Relaxed structures: Hf6Sb2As

Films of Hf6Sb2As with (10-10) faces were cut to different thicknesses. Each has the bulk's composition, and bare surfaces. Indices refer to the conventional cell of the ordered crystal (P-62m). The in-plane lattice was held at the bulk's, and all atoms relaxed.

The (10-10) surface of Hf6Sb2As (P-62m), 6.5 Å film, relaxed in r2SCAN:
9
Lattice="3.8407 0 0 0 7.5115 0 0 0 18.069" pbc="T T F"
Hf 1.92 2.242 6.744
Sb 0 7.47 6.815
Hf 0 4.644 7.288
Hf 0 1.986 9.035
As 1.92 3.902 9.035
Hf 1.92 6.714 9.035
Hf 0 4.644 10.781
Hf 1.92 2.242 11.325
Sb 0 7.47 11.254

The (10-10) surface of Hf6Sb2As (P-62m), 6.5 Å film, relaxed in PBEsol:
9
Lattice="3.8023 0 0 0 7.4627 0 0 0 18.069" pbc="T T F"
Hf 1.901 2.244 6.756
Sb 0 7.427 6.823
Hf 0 4.622 7.315
Hf 0 1.958 9.035
As 1.901 3.853 9.035
Hf 1.901 6.649 9.035
Hf 0 4.622 10.754
Sb 0 7.427 11.246
Hf 1.901 2.244 11.313

The (10-10) surface of Hf6Sb2As (P-62m), 12.9 Å film, relaxed in r2SCAN:
18
Lattice="3.8407 0 0 0 7.5115 0 0 0 24.5318" pbc="T T F"
Hf 1.92 2.261 6.712
Sb 0 7.495 6.807
Hf 0 4.655 7.249
As 1.92 3.87 8.941
Hf 0 1.972 9.045
Hf 1.92 6.706 8.995
Hf 0 4.637 10.633
Sb 0 7.476 11.143
Hf 1.92 2.241 11.581
Hf 1.92 5.996 12.95
Sb 0 3.721 13.389
Hf 0 0.881 13.899
Hf 1.92 2.95 15.537
Hf 0 5.728 15.487
As 1.92 0.115 15.59
Hf 0 0.899 17.283
Sb 0 3.74 17.725
Hf 1.92 6.017 17.82

The (10-10) surface of Hf6Sb2As (P-62m), 12.9 Å film, relaxed in PBEsol:
18
Lattice="3.8023 0 0 0 7.4627 0 0 0 24.5318" pbc="T T F"
Hf 1.901 2.261 6.748
Sb 0 7.452 6.831
Hf 0 4.631 7.292
As 1.901 3.836 8.972
Hf 1.901 6.653 9.016
Hf 0 1.95 9.057
Hf 0 4.608 10.652
Sb 0 7.43 11.148
Hf 1.901 2.225 11.583
Hf 1.901 5.956 12.949
Sb 0 3.698 13.384
Hf 0 0.876 13.879
Hf 1.901 2.921 15.516
Hf 0 5.681 15.475
As 1.901 0.105 15.559
Hf 0 0.9 17.24
Sb 0 3.72 17.701
Hf 1.901 5.992 17.784

The (10-10) surface of Hf6Sb2As (P-62m), 19.4 Å film, relaxed in r2SCAN:
27
Lattice="3.8407 0 0 0 7.5115 0 0 0 30.9945" pbc="T T F"
Hf 1.92 2.261 6.696
Sb 0 7.495 6.798
Hf 0 4.654 7.217
As 1.92 3.88 8.909
Hf 0 1.974 9.032
Hf 1.92 6.709 8.984
Hf 0 4.635 10.603
Sb 0 7.47 11.131
Hf 1.92 2.231 11.583
Hf 1.92 6.017 12.947
Sb 0 3.753 13.354
Hf 0 0.92 13.866
As 1.92 0.045 15.497
Hf 1.92 2.947 15.497
Hf 0 5.685 15.497
Hf 0 0.92 17.129
Sb 0 3.753 17.64
Hf 1.92 6.017 18.048
Hf 1.92 2.231 19.411
Sb 0 7.47 19.863
Hf 0 4.635 20.392
Hf 0 1.974 21.962
Hf 1.92 6.709 22.011
As 1.92 3.88 22.085
Hf 0 4.654 23.777
Sb 0 7.495 24.196
Hf 1.92 2.261 24.298

The (10-10) surface of Hf6Sb2As (P-62m), 19.4 Å film, relaxed in PBEsol:
27
Lattice="3.8023 0 0 0 7.4627 0 0 0 30.9945" pbc="T T F"
Hf 1.901 2.259 6.753
Sb 0 7.452 6.839
Hf 0 4.632 7.281
As 1.901 3.844 8.962
Hf 1.901 6.656 9.022
Hf 0 1.953 9.065
Hf 0 4.607 10.643
Sb 0 7.425 11.154
Hf 1.901 2.218 11.603
Hf 1.901 5.976 12.962
Sb 0 3.725 13.37
Hf 0 0.911 13.867
As 1.901 0.054 15.497
Hf 1.901 2.924 15.497
Hf 0 5.646 15.497
Hf 0 0.911 17.128
Sb 0 3.725 17.625
Hf 1.901 5.976 18.032
Hf 1.901 2.218 19.392
Sb 0 7.425 19.841
Hf 0 4.607 20.351
Hf 0 1.953 21.93
As 1.901 3.844 22.032
Hf 1.901 6.656 21.973
Hf 0 4.632 23.713
Hf 1.901 2.259 24.241
Sb 0 7.452 24.155
